Relaxed structures from a DFT study of the intrinsic stacking fault on (111) in a random zinc-blende Ga0.667In0.333As alloy

They can include metastable forms and reference structures, such as a clean host or a free molecule. Learned potentials proposed many of the starting structures, and made any amorphous part.

The alloy (As72Ga48In24), relaxed in r2SCAN:
144
Lattice="12.3363 -7.1223 0 0 14.2447 0 -2.056 1.1871 20.1752" pbc="T T T"
In 8.22 -4.673 0.424
In 2.066 -1.169 0.446
Ga 4.126 2.338 0.404
Ga 8.202 2.322 0.437
Ga -0.018 2.379 0.406
Ga 2.045 5.943 0.399
In 6.105 5.91 0.424
Ga 10.299 5.966 0.418
In 0.025 9.473 0.444
Ga 4.112 9.531 0.398
Ga 6.195 -1.198 0.493
Ga 10.315 -1.204 0.458
As 4.087 2.201 2.867
As 8.25 2.237 2.898
As -0.154 2.323 2.895
As 10.361 5.997 2.879
As 2.063 6.066 2.892
As 4.133 9.556 2.916
As 8.183 -4.562 3.044
As 6.174 -1.218 2.98
As 10.331 -1.161 2.961
As 6.024 5.984 3.029
As 0.152 9.464 3.061
As 2.057 13.029 3.083
In 2.018 3.562 3.689
Ga 6.118 -3.523 3.834
Ga 10.256 -3.492 3.779
Ga 4.133 -0.08 3.795
Ga 8.235 -0.066 3.787
Ga 0.007 0.003 3.769
In 6.148 3.487 3.822
In 10.312 3.559 3.836
Ga 0.035 7.138 3.802
Ga 4.061 7.233 3.784
In 8.21 7.186 3.817
Ga 2.126 10.679 3.853
As 10.167 -3.481 6.235
As -0.045 14.14 6.219
As 4.245 -0.095 6.271
As 8.254 -0.016 6.284
As 2.078 3.546 6.285
As 0.029 7.266 6.276
As 4.088 7.265 6.262
As 2.09 10.705 6.326
As 6.132 10.68 6.314
As 6.278 3.439 6.429
As 8.061 7.05 6.426
As 10.267 3.589 6.465
Ga 8.15 -2.364 7.093
Ga 10.281 1.197 7.088
Ga 2.079 8.374 7.136
Ga 0.033 11.852 7.104
In 2.081 1.098 7.171
Ga 6.217 1.093 7.159
Ga 8.202 4.73 7.223
In -0.012 4.798 7.176
In 4.172 4.795 7.198
In 10.218 8.318 7.175
Ga 6.11 8.355 7.177
Ga 4.123 11.844 7.166
As 10.298 1.154 9.531
As 8.082 -2.434 9.576
As 6.044 1.066 9.625
As 2.204 8.236 9.609
As 0.12 11.973 9.558
As 8.105 4.844 9.658
As 6.152 8.338 9.672
As 4.07 11.832 9.658
As 10.272 -5.75 9.783
As 2.035 1.162 9.802
As 0.168 4.674 9.786
As 4.16 4.714 9.822
Ga 6.09 -1.257 10.449
Ga 8.162 -4.71 10.527
In 10.268 -1.284 10.475
Ga 2.091 -1.19 10.537
Ga 4.091 2.317 10.505
In 8.176 2.361 10.47
Ga 2.152 5.936 10.512
Ga 6.13 6.018 10.541
In 10.296 5.983 10.529
In 0.074 9.514 10.461
Ga 4.136 9.495 10.516
Ga 0.023 2.362 10.61
As 6.062 -1.274 12.919
As 8.185 -4.709 13.025
As 4.133 2.214 12.952
As 2.191 6.02 12.95
As 6.189 6.111 13.009
As 4.101 9.527 13.025
As 2.004 13.029 13.022
As 10.298 -1.346 13.075
As -0.108 2.279 13.067
As 8.37 2.426 13.08
As 10.267 5.928 13.149
As 0.025 9.625 13.088
Ga 4.073 -0.103 13.77
In 2.054 3.556 13.845
In 6.169 3.613 13.837
Ga 8.252 7.194 13.828
Ga 6.138 10.69 13.848
Ga 10.245 -3.638 13.907
In 8.189 -0.055 13.877
Ga 10.342 3.595 13.945
In 0.03 7.135 13.916
Ga 4.134 7.195 13.864
Ga 2.087 10.708 13.872
Ga -0.029 14.197 13.893
As 4.106 -0.118 16.231
As 6.183 -3.399 16.335
As 8.312 7.212 16.276
As 2.084 10.665 16.349
As 10.305 -3.565 16.398
As 10.385 3.458 16.406
As 6.031 3.629 16.439
As 3.996 7.108 16.353
As -0.097 14.165 16.362
As 8.347 -0.044 16.475
As 2.009 3.676 16.464
As 0.016 7.096 16.533
Ga 10.285 -5.911 17.192
Ga 8.281 -2.37 17.23
In 2.05 1.163 17.206
In 8.25 4.773 17.238
Ga 2.023 8.337 17.225
In 6.154 8.363 17.182
Ga 0.044 11.821 17.172
Ga 4.087 11.873 17.176
In 6.155 1.142 17.277
Ga 10.336 1.14 17.27
Ga -0.031 4.755 17.316
Ga 4.038 4.791 17.264
As 0.087 11.837 19.644
As 10.205 -5.877 19.683
As 4.014 -2.292 19.676
As 8.326 -2.307 19.713
As 10.267 1.074 19.739
As 4.102 4.625 19.739
As 1.952 8.391 19.703
As 2.187 1.215 19.821
As 0.014 4.725 19.816
As 6.233 8.277 19.799
As 6.194 1.137 19.903
As 8.128 4.799 19.862

The alloy (As72Ga48In24), relaxed in r2SCAN:
144
Lattice="12.3363 -7.1223 0 0 14.2447 0 0 -2.3741 20.1712" pbc="T T T"
Ga 8.239 -4.714 0.443
Ga 6.177 -1.269 0.448
Ga 10.287 -1.274 0.401
Ga 2.034 -1.175 0.42
Ga 0.014 2.358 0.436
Ga 4.09 2.393 0.434
In 8.151 2.367 0.431
In 2.062 5.915 0.406
Ga 0.024 9.512 0.402
In 4.148 9.538 0.425
Ga 6.143 5.969 0.462
In 10.307 6.017 0.453
As 8.23 -4.752 2.948
As 6.136 -1.393 2.9
As 10.332 -1.345 2.868
As 1.888 -1.243 2.906
As 0.037 2.397 2.944
As 4.111 2.507 2.919
As 0.083 9.538 2.866
As 8.072 2.424 3.038
As 2.205 5.901 3.032
As 6.179 5.989 2.958
As 10.247 6.113 3.067
As 4.126 9.471 3.067
In 4.067 -0.009 3.691
Ga 12.31 -7.049 3.791
Ga 6.194 -3.658 3.823
Ga 10.291 -3.629 3.786
In 8.22 -0.09 3.79
Ga 2.075 3.582 3.797
In 10.27 3.609 3.818
Ga 6.113 3.665 3.813
In 0.038 7.107 3.835
Ga 8.178 7.177 3.815
Ga 2.065 10.674 3.758
Ga 4.167 7.121 3.851
As 12.224 -7.035 6.244
As 2.013 10.572 6.209
As 6.303 -3.664 6.288
As 10.309 -3.579 6.283
As 4.135 -0.018 6.288
As 2.077 3.709 6.272
As 6.143 3.697 6.28
As 4.138 7.145 6.326
As 8.189 7.125 6.302
As 8.341 -0.128 6.407
As 10.12 3.484 6.427
As 12.323 0.025 6.463
Ga 10.203 -5.923 7.098
Ga 12.332 -2.363 7.094
Ga 4.129 4.813 7.133
Ga 2.085 8.291 7.11
In 4.134 -2.466 7.171
Ga 8.276 -2.466 7.158
In 2.047 1.242 7.176
In 6.236 1.223 7.199
Ga 10.258 1.163 7.221
Ga 8.169 4.797 7.171
In 12.279 4.756 7.163
Ga 6.178 8.277 7.168
As 0.013 4.724 9.538
As 10.134 -5.988 9.582
As 8.101 -2.489 9.624
As 4.256 4.676 9.605
As 2.168 8.418 9.564
As 10.162 1.279 9.657
As 8.204 4.781 9.667
As 6.125 8.275 9.658
As 4.091 -2.397 9.804
As 2.22 1.117 9.784
As 6.216 1.155 9.825
As 12.329 4.938 9.771
Ga 8.142 -4.811 10.455
In 12.323 -4.838 10.476
Ga 6.15 -1.243 10.507
In 10.226 -1.2 10.49
Ga 4.203 2.375 10.51
Ga 8.193 2.457 10.534
Ga 6.186 5.94 10.511
In 2.133 5.956 10.46
Ga 10.219 5.972 10.514
Ga 4.146 9.493 10.536
In 0.008 9.554 10.534
Ga 2.078 -1.197 10.605
As 8.117 -4.829 12.927
As 4.243 2.452 12.949
As 6.201 -1.353 12.954
As 8.26 2.543 13.002
As 6.151 5.972 13.016
As 10.244 5.966 13.006
As 4.063 9.463 13.021
As 1.95 -1.283 13.06
As 10.422 -1.144 13.103
As 0.026 2.216 13.076
As 2.093 6.06 13.086
As 12.321 2.373 13.156
Ga 6.12 -3.665 13.787
In 4.119 -0.018 13.838
Ga 6.201 3.634 13.814
Ga 8.2 7.124 13.817
Ga 12.295 -7.202 13.889
In 10.253 -3.631 13.902
In 8.222 0.055 13.866
In 2.089 3.578 13.934
Ga 10.307 3.64 13.853
Ga 0.071 7.155 13.923
Ga 4.14 7.152 13.901
Ga 2.036 10.636 13.884
As 6.137 -3.676 16.252
As 6.068 3.556 16.282
As 10.365 3.674 16.314
As 8.253 7.276 16.292
As 0.016 -0.007 16.372
As 0.118 7.022 16.373
As 4.137 7.118 16.392
As 1.974 10.61 16.351
As 10.412 -3.627 16.506
As 4.075 0.1 16.456
As 8.073 0.084 16.475
As 2.072 3.547 16.557
Ga 10.326 -5.971 17.25
In 10.331 1.209 17.206
Ga 6.066 1.285 17.248
Ga 4.125 4.758 17.198
In 8.179 4.819 17.194
Ga 2.073 8.284 17.203
Ga 6.19 8.3 17.167
Ga 0.041 11.904 17.19
In 4.09 -2.394 17.283
In 8.207 -2.428 17.259
Ga 2.022 1.175 17.257
Ga 0.048 4.73 17.285
As 6.289 -5.889 19.66
As 0.111 -2.298 19.681
As 2.03 1.058 19.729
As 6.038 1.287 19.725
As 4.204 4.726 19.664
As 1.986 8.376 19.69
As 10.313 -6 19.751
As 12.233 -2.322 19.753
As 10.351 1.163 19.819
As 8.116 4.827 19.82
As 8.207 -2.519 19.875
As 4.147 -2.394 19.926

The alloy (As72Ga48In24), relaxed in r2SCAN:
144
Lattice="12.3363 -7.1223 0 0 14.2447 0 2.056 1.1871 20.1754" pbc="T T T"
In 12.331 -4.713 0.411
Ga 10.319 -1.185 0.448
Ga 8.222 2.342 0.439
Ga 12.355 2.305 0.411
Ga 4.098 2.413 0.434
Ga 2.084 5.939 0.428
Ga 6.14 5.946 0.448
In 10.251 5.927 0.424
In 4.123 9.479 0.397
Ga 8.201 9.537 0.434
Ga 2.043 13.062 0.376
In 6.186 -1.196 0.498
As 2.107 13.098 2.849
As 8.187 2.201 2.895
As 12.388 2.224 2.875
As 3.958 2.336 2.916
As 2.1 5.968 2.938
As 6.161 6.065 2.928
As 8.236 9.567 2.94
As 12.296 -4.583 3.034
As 10.299 -1.209 2.951
As 10.147 5.995 3.03
As 4.258 9.469 3.027
As 6.172 -1.224 3.12
Ga 4.098 -0.006 3.744
In 6.126 3.563 3.728
Ga 10.238 -3.516 3.819
Ga 8.256 -0.085 3.801
Ga 12.353 -0.067 3.782
In 10.279 3.485 3.792
Ga 2.022 3.637 3.768
Ga 4.13 7.151 3.799
Ga 8.175 7.235 3.786
In 12.326 7.178 3.842
In 2.092 10.675 3.84
Ga 6.224 10.672 3.869
As 4.058 -0.109 6.201
As 1.936 3.647 6.228
As 10.247 -3.562 6.303
As 8.362 -0.098 6.275
As 12.365 -0.016 6.28
As 6.191 3.544 6.316
As 4.132 7.273 6.273
As 8.202 7.263 6.263
As 6.194 10.7 6.338
As 10.398 3.438 6.407
As 12.178 7.052 6.445
As 2.043 10.711 6.467
Ga 12.258 -2.362 7.096
Ga 2.05 8.321 7.094
Ga 6.187 8.368 7.135
Ga 4.14 11.856 7.109
Ga 8.235 -2.405 7.163
In 6.186 1.085 7.168
Ga 10.331 1.098 7.155
In 2.001 1.203 7.174
Ga 12.314 4.726 7.223
In 4.091 4.803 7.173
In 8.296 4.792 7.197
Ga 10.22 8.359 7.177
As 2.065 8.277 9.538
As 12.187 -2.434 9.579
As 10.154 1.069 9.62
As 6.31 8.232 9.605
As 4.223 11.98 9.562
As 8.18 -2.414 9.656
As 12.212 4.84 9.658
As 10.258 8.342 9.672
As 6.141 1.156 9.804
As 2.05 1.375 9.781
As 4.273 4.674 9.783
As 8.272 4.713 9.822
Ga 12.277 -4.715 10.523
Ga 10.197 -1.251 10.45
Ga 6.204 -1.196 10.542
Ga 8.201 2.314 10.501
In 12.281 2.36 10.483
In 2.039 5.836 10.475
Ga 6.26 5.932 10.505
Ga 10.244 6.02 10.535
In 4.184 9.518 10.451
Ga 8.238 9.496 10.517
In 2.06 13.109 10.535
Ga 4.134 2.365 10.618
As 10.179 -1.265 12.921
As 8.254 2.209 12.949
As 6.305 6.019 12.942
As 12.309 -4.718 13.019
As 6.128 -1.224 13.027
As 10.311 6.115 13.002
As 8.206 9.529 13.025
As 4.013 2.283 13.078
As 12.479 2.427 13.093
As 2.083 5.771 13.073
As 4.146 9.634 13.076
As 2.038 13.054 13.156
Ga 10.259 -3.561 13.805
Ga 8.187 -0.102 13.79
In 6.184 3.558 13.846
In 10.274 3.625 13.841
Ga 8.252 7.191 13.843
Ga 4.092 -0.055 13.875
In 12.317 -0.059 13.884
Ga 2.022 3.484 13.92
In 4.144 7.148 13.898
Ga 12.36 7.195 13.859
Ga 2.125 10.716 13.934
Ga 6.193 10.707 13.908
As 10.307 -3.41 16.271
As 4.026 -0.092 16.334
As 8.21 -0.115 16.257
As 8.118 7.101 16.325
As 12.411 7.211 16.319
As 2.076 3.56 16.416
As 10.128 3.649 16.444
As 2.169 10.572 16.391
As 6.184 10.66 16.402
As 12.482 -0.048 16.485
As 6.149 3.688 16.465
As 4.13 7.116 16.511
Ga 8.24 -2.399 17.142
Ga 12.356 -2.378 17.23
Ga 2.091 1.194 17.172
In 6.138 1.179 17.214
In 10.287 1.155 17.241
In 12.373 4.743 17.234
Ga 6.16 8.297 17.23
In 10.235 8.386 17.189
Ga 4.124 11.833 17.216
Ga 4.101 4.778 17.264
Ga 8.156 4.825 17.317
Ga 2.127 8.273 17.297
As 8.309 -2.403 19.622
As 2.126 1.145 19.65
As 12.228 -2.317 19.714
As 4.2 4.822 19.737
As 6.168 8.193 19.712
As 4.018 11.909 19.707
As 6.098 1.25 19.833
As 10.383 1.223 19.85
As 8.244 4.758 19.822
As 2.095 8.27 19.782
As 10.159 8.388 19.813
As 12.341 4.61 19.856

The alloy (As72Ga48In24), relaxed in r2SCAN:
144
Lattice="12.3363 -7.1223 0 0 14.2447 0 0 -2.3741 20.1737" pbc="T T T"
In 10.318 -5.909 0.434
In 4.158 -2.4 0.408
Ga 8.24 -2.402 0.413
Ga 12.306 -2.388 0.395
Ga 2.029 1.241 0.42
Ga 10.274 1.153 0.399
Ga 6.151 1.258 0.436
Ga 4.08 4.742 0.412
In 8.178 4.737 0.431
In 2.071 8.283 0.382
Ga 6.182 8.312 0.422
Ga 0.065 11.891 0.416
As 10.319 1.196 2.839
As 8.227 -2.553 2.898
As 12.291 -2.496 2.892
As 1.927 1.277 2.902
As 6.174 1.376 2.896
As 4.063 4.79 2.919
As 6.17 8.279 2.928
As 0.158 11.962 2.911
As 4.187 -2.509 3.029
As 8.1 4.856 3.039
As 2.183 8.35 3.005
As 10.24 -5.979 3.061
In 4.089 0.023 3.714
Ga 2.034 3.601 3.744
Ga 12.317 -7.078 3.778
Ga 6.214 -3.671 3.803
Ga 10.275 -3.63 3.812
In 8.221 -0.052 3.755
In 10.295 3.63 3.782
Ga 6.103 3.666 3.806
In 0.044 7.084 3.834
Ga 4.159 7.124 3.795
Ga 8.171 7.158 3.84
Ga 2.109 10.677 3.788
As 12.213 -7.054 6.242
As 2.069 3.727 6.24
As 2.019 10.563 6.242
As 6.307 -3.674 6.283
As 10.306 -3.569 6.313
As 4.132 -0.013 6.315
As 6.143 3.686 6.285
As 4.141 7.14 6.295
As 8.192 7.12 6.329
As 8.334 -0.119 6.385
As 10.117 3.485 6.402
As 12.328 0.014 6.47
Ga 10.205 -5.923 7.113
Ga 12.334 -2.365 7.113
Ga 4.126 4.811 7.119
Ga 2.093 8.276 7.115
In 4.142 -2.469 7.183
Ga 8.267 -2.456 7.158
In 6.236 1.219 7.217
Ga 10.258 1.164 7.199
In 2.032 1.253 7.158
In 12.274 4.743 7.177
Ga 8.169 4.789 7.176
Ga 6.173 8.269 7.169
As 10.137 -5.992 9.595
As 8.093 -2.485 9.623
As 10.159 1.28 9.638
As 0.018 4.713 9.554
As 4.253 4.675 9.593
As 2.175 8.406 9.569
As 8.207 4.773 9.672
As 6.12 8.268 9.657
As 4.093 -2.402 9.817
As 2.211 1.119 9.771
As 6.217 1.149 9.84
As 12.324 4.927 9.78
Ga 8.136 -4.809 10.447
In 12.323 -4.845 10.501
Ga 6.148 -1.246 10.529
In 10.226 -1.196 10.471
Ga 4.197 2.374 10.498
Ga 8.195 2.453 10.54
In 2.136 5.95 10.471
Ga 6.184 5.933 10.508
Ga 10.219 5.968 10.525
In 0.008 9.539 10.529
Ga 4.147 9.488 10.548
Ga 2.073 -1.195 10.597
As 8.11 -4.822 12.918
As 4.238 2.462 12.935
As 6.196 -1.348 12.978
As 8.26 2.547 13.007
As 6.151 5.97 13.015
As 10.248 5.969 13.019
As 4.068 9.462 13.034
As 1.943 -1.277 13.055
As 10.419 -1.13 13.081
As 0.024 2.219 13.102
As 2.092 6.065 13.095
As 12.323 2.369 13.151
Ga 6.122 -3.664 13.81
In 4.105 -0.004 13.829
Ga 6.194 3.631 13.818
Ga 10.313 3.635 13.85
Ga 8.2 7.131 13.806
Ga 12.298 -7.202 13.919
In 10.241 -3.612 13.881
In 8.226 0.06 13.87
In 2.093 3.584 13.942
Ga 4.144 7.145 13.908
Ga 0.064 7.152 13.928
Ga 2.035 10.639 13.874
As 6.142 -3.688 16.285
As 6.06 3.54 16.289
As 10.373 3.655 16.309
As 8.253 7.28 16.275
As 1.976 10.608 16.335
As 0.018 -0.012 16.415
As 4.053 0.117 16.445
As 0.105 7.01 16.38
As 4.138 7.099 16.402
As 10.388 -3.6 16.482
As 8.087 0.084 16.479
As 2.078 3.554 16.565
In 8.186 4.815 17.138
Ga 10.318 -5.934 17.215
In 4.084 -2.374 17.249
In 10.335 1.207 17.242
Ga 6.066 1.254 17.235
Ga 4.13 4.748 17.234
Ga 2.068 8.277 17.167
Ga 6.187 8.272 17.177
Ga 0.04 11.878 17.2
In 8.197 -2.411 17.291
Ga 2.018 1.204 17.291
Ga 0.042 4.708 17.277
As 1.998 8.352 19.624
As 10.282 -5.835 19.686
As 12.242 -2.443 19.735
As 6.041 1.162 19.696
As 4.235 4.69 19.703
As 8.157 4.81 19.741
As 6.289 8.246 19.661
As 0.106 11.827 19.682
As 2.015 1.21 19.767
As 8.169 -2.373 19.91
As 4.112 -2.252 19.872
As 10.388 1.148 19.859

The alloy (As72Ga48In24), relaxed in r2SCAN:
144
Lattice="12.3363 -7.1223 0 0 14.2447 0 2.056 1.1871 20.1737" pbc="T T T"
Ga 0.05 11.864 0.338
In 10.312 -5.896 0.4
Ga 8.238 -2.378 0.429
Ga 12.297 -2.372 0.401
Ga 2.078 1.232 0.426
In 8.204 4.742 0.435
Ga 4.059 4.751 0.396
In 2.047 8.261 0.405
Ga 6.175 8.331 0.427
In 4.163 11.869 0.4
Ga 10.272 1.11 0.455
Ga 6.156 1.19 0.454
As 12.392 4.771 2.792
As 8.228 -2.425 2.932
As 12.28 -2.411 2.908
As 10.29 1.021 2.928
As 6.226 1.085 2.924
As 2.178 1.275 2.912
As 3.989 4.843 2.885
As 6.12 8.353 2.932
As 8.228 4.92 3.039
As 2.021 8.191 3.035
As 10.172 8.417 3.015
As 4.244 11.897 3.019
Ga 4.167 0.004 3.742
Ga 2.011 3.622 3.716
Ga 10.251 -3.524 3.812
Ga 8.248 -0.1 3.758
Ga 12.32 -0.099 3.814
In 10.318 3.519 3.78
In 6.118 3.571 3.753
Ga 4.11 7.151 3.784
Ga 8.169 7.246 3.815
In 12.34 7.181 3.799
Ga 6.219 10.678 3.816
In 2.092 10.677 3.87
As 4.079 -0.112 6.208
As 1.917 3.643 6.195
As 10.258 -3.558 6.309
As 8.347 -0.106 6.252
As 12.354 -0.027 6.313
As 6.176 3.537 6.346
As 4.142 7.279 6.271
As 8.208 7.264 6.293
As 6.196 10.701 6.308
As 10.408 3.443 6.405
As 12.173 7.043 6.415
As 2.046 10.708 6.498
Ga 12.261 -2.368 7.12
Ga 10.315 1.097 7.146
In 2 1.198 7.146
Ga 2.053 8.314 7.105
Ga 6.192 8.376 7.14
Ga 4.151 11.852 7.114
Ga 8.234 -2.407 7.151
In 6.191 1.08 7.193
Ga 12.317 4.731 7.233
In 4.069 4.803 7.165
In 8.296 4.785 7.203
Ga 10.232 8.362 7.181
As 2.069 8.276 9.549
As 8.18 -2.414 9.646
As 12.196 -2.435 9.599
As 10.144 1.073 9.614
As 6.312 8.241 9.607
As 4.232 11.976 9.569
As 12.214 4.848 9.663
As 10.266 8.341 9.676
As 6.147 1.156 9.822
As 2.048 1.374 9.759
As 4.264 4.678 9.777
As 8.273 4.713 9.832
Ga 10.193 -1.251 10.44
Ga 12.281 -4.719 10.529
Ga 6.208 -1.198 10.548
Ga 8.202 2.317 10.522
In 12.276 2.363 10.469
In 2.042 5.842 10.503
Ga 6.254 5.935 10.496
Ga 10.245 6.02 10.547
In 4.186 9.515 10.467
Ga 8.245 9.498 10.513
In 2.068 13.113 10.529
Ga 4.127 2.365 10.602
As 10.165 -1.267 12.909
As 6.291 6.021 12.935
As 12.305 -4.722 13.023
As 6.123 -1.226 13.033
As 8.246 2.209 12.971
As 10.311 6.11 13.015
As 8.209 9.525 13.021
As 3.998 2.279 13.06
As 12.469 2.43 13.08
As 2.079 5.777 13.102
As 4.147 9.622 13.092
As 2.039 13.052 13.15
Ga 10.257 -3.555 13.806
Ga 8.181 -0.108 13.8
In 6.161 3.56 13.832
Ga 8.245 7.185 13.833
Ga 4.088 -0.05 13.876
In 12.294 -0.053 13.869
Ga 2.016 3.479 13.92
In 10.273 3.62 13.862
In 4.147 7.143 13.945
Ga 12.368 7.192 13.865
Ga 2.119 10.712 13.922
Ga 6.201 10.704 13.905
As 10.314 -3.399 16.275
As 4.031 -0.08 16.337
As 8.21 -0.125 16.271
As 8.113 7.095 16.309
As 12.434 7.212 16.328
As 2.07 3.554 16.414
As 6.11 3.694 16.449
As 2.168 10.577 16.373
As 6.205 10.663 16.397
As 12.448 -0.033 16.465
As 10.131 3.65 16.471
As 4.135 7.12 16.57
In 10.24 8.38 17.137
Ga 8.251 -2.405 17.178
Ga 12.373 -2.36 17.215
Ga 2.103 1.203 17.209
In 6.146 1.192 17.204
In 12.384 4.747 17.237
Ga 6.185 8.317 17.239
Ga 4.139 11.831 17.17
In 10.264 1.157 17.272
Ga 4.065 4.767 17.295
Ga 8.122 4.808 17.281
Ga 2.095 8.277 17.264
As 4.072 11.892 19.628
As 8.35 -2.425 19.666
As 12.332 -2.257 19.685
As 2.177 1.148 19.692
As 14.286 1.118 19.721
As 6.285 8.263 19.707
As 10.201 8.373 19.739
As 6.179 1.304 19.815
As 8.101 4.699 19.759
As 4.057 4.765 19.771
As 10.237 1.185 19.888
As 12.432 4.659 19.853

The alloy (As72Ga48In24), relaxed in r2SCAN:
144
Lattice="12.3363 -7.1223 0 0 14.2447 0 -2.056 1.1871 20.1737" pbc="T T T"
In 10.351 -5.895 0.43
In 4.146 -2.383 0.427
Ga 8.222 -2.366 0.431
Ga 12.288 -2.347 0.386
Ga 2.07 1.182 0.413
In 8.203 4.714 0.385
Ga 4.088 4.762 0.374
In 2.052 8.288 0.407
Ga 6.153 8.352 0.389
Ga 0.071 11.866 0.399
Ga 10.265 1.13 0.472
Ga 6.147 1.187 0.455
As 4.111 4.921 2.848
As 8.177 -2.429 2.932
As 6.161 1.043 2.926
As 2.113 1.067 2.896
As 10.255 1.061 2.949
As -0.123 4.838 2.878
As 6.042 8.428 2.872
As 0.148 11.912 2.888
As 8.248 4.761 2.975
As 2.013 8.349 3.044
As 10.428 -5.847 3.053
As 4.12 11.824 3.059
In 2.029 3.572 3.686
Ga 10.252 -3.488 3.764
Ga 4.134 -0.079 3.783
Ga 8.21 -0.087 3.783
Ga 0.079 -0.022 3.763
In 6.132 3.521 3.811
In 10.365 3.54 3.834
Ga -0.017 7.137 3.79
Ga 4.084 7.22 3.772
In 8.187 7.22 3.803
Ga 2.081 10.695 3.84
Ga 6.15 10.69 3.823
As 10.148 -3.468 6.23
As -0.016 14.109 6.224
As 4.235 -0.097 6.27
As 8.241 -0.02 6.294
As 2.077 3.542 6.293
As 4.117 7.249 6.263
As 0.014 7.274 6.272
As 2.067 10.707 6.325
As 6.155 10.666 6.317
As 6.265 3.444 6.425
As 8.048 7.06 6.418
As 10.286 3.578 6.473
Ga 8.146 -2.36 7.123
Ga 10.27 1.192 7.108
In 10.231 8.313 7.134
Ga 2.086 8.363 7.107
Ga 0.034 11.842 7.15
Ga 4.123 11.834 7.142
In 2.082 1.097 7.193
Ga 6.204 1.098 7.154
Ga 8.205 4.73 7.193
In -0.021 4.8 7.164
In 4.166 4.79 7.224
Ga 6.116 8.354 7.206
As 8.08 -2.432 9.601
As 6.036 1.071 9.621
As 10.29 1.153 9.55
As 8.104 4.845 9.635
As 2.207 8.233 9.585
As 4.069 11.829 9.641
As 0.113 11.972 9.593
As 6.149 8.339 9.692
As 10.272 -5.751 9.751
As 2.034 1.163 9.822
As 0.161 4.677 9.776
As 4.155 4.714 9.845
Ga 6.08 -1.252 10.447
Ga 8.172 -4.718 10.527
In 10.27 -1.284 10.497
Ga 2.099 -1.196 10.542
Ga 4.092 2.316 10.524
In 8.165 2.368 10.469
Ga 2.141 5.94 10.508
Ga 6.139 6.013 10.542
In 10.28 5.992 10.53
In 0.082 9.502 10.462
Ga 4.127 9.498 10.515
Ga 0.012 2.365 10.603
As 6.059 -1.269 12.915
As 2.182 6.025 12.946
As 8.197 -4.722 13.025
As 4.14 2.212 12.973
As 6.204 6.106 13.011
As 4.098 9.526 13.022
As 2.017 13.021 13.026
As 10.308 -1.349 13.099
As -0.115 2.28 13.059
As 8.364 2.427 13.077
As 10.263 5.931 13.148
As 0.042 9.614 13.088
Ga 4.073 -0.105 13.797
In 2.047 3.559 13.828
Ga 4.141 7.188 13.837
Ga 6.146 10.686 13.811
Ga 10.241 -3.643 13.93
In 8.189 -0.055 13.873
In 6.171 3.618 13.865
Ga 10.35 3.589 13.91
Ga 8.254 7.192 13.865
Ga 2.089 10.707 13.9
Ga -0.021 14.194 13.865
In 0.034 7.138 13.955
As 6.193 -3.402 16.282
As 4.098 -0.118 16.264
As 4.003 7.1 16.316
As 8.308 7.212 16.327
As -0.085 14.166 16.324
As 10.288 -3.571 16.428
As 10.394 3.455 16.36
As 1.985 3.691 16.445
As 2.084 10.67 16.39
As 8.333 -0.035 16.473
As 6.028 3.653 16.473
As 0.011 7.112 16.579
Ga 10.32 -5.932 17.198
Ga 8.251 -2.363 17.226
In 2.032 1.188 17.197
In 8.287 4.75 17.24
Ga 2.062 8.321 17.222
In 6.127 8.384 17.172
Ga 0.019 11.838 17.161
Ga 4.129 11.851 17.17
In 6.15 1.161 17.276
Ga 10.314 1.163 17.269
Ga -0.051 4.76 17.321
Ga 4.005 4.801 17.258
As -0.045 11.905 19.619
As 4.226 -2.404 19.654
As 8.21 -2.256 19.698
As -1.939 1.126 19.677
As 10.175 1.143 19.725
As 3.986 4.684 19.727
As 2.162 8.271 19.683
As 2.072 1.288 19.808
As -0.051 4.754 19.807
As 6.101 8.384 19.781
As 6.126 1.196 19.894
As 8.35 4.668 19.857
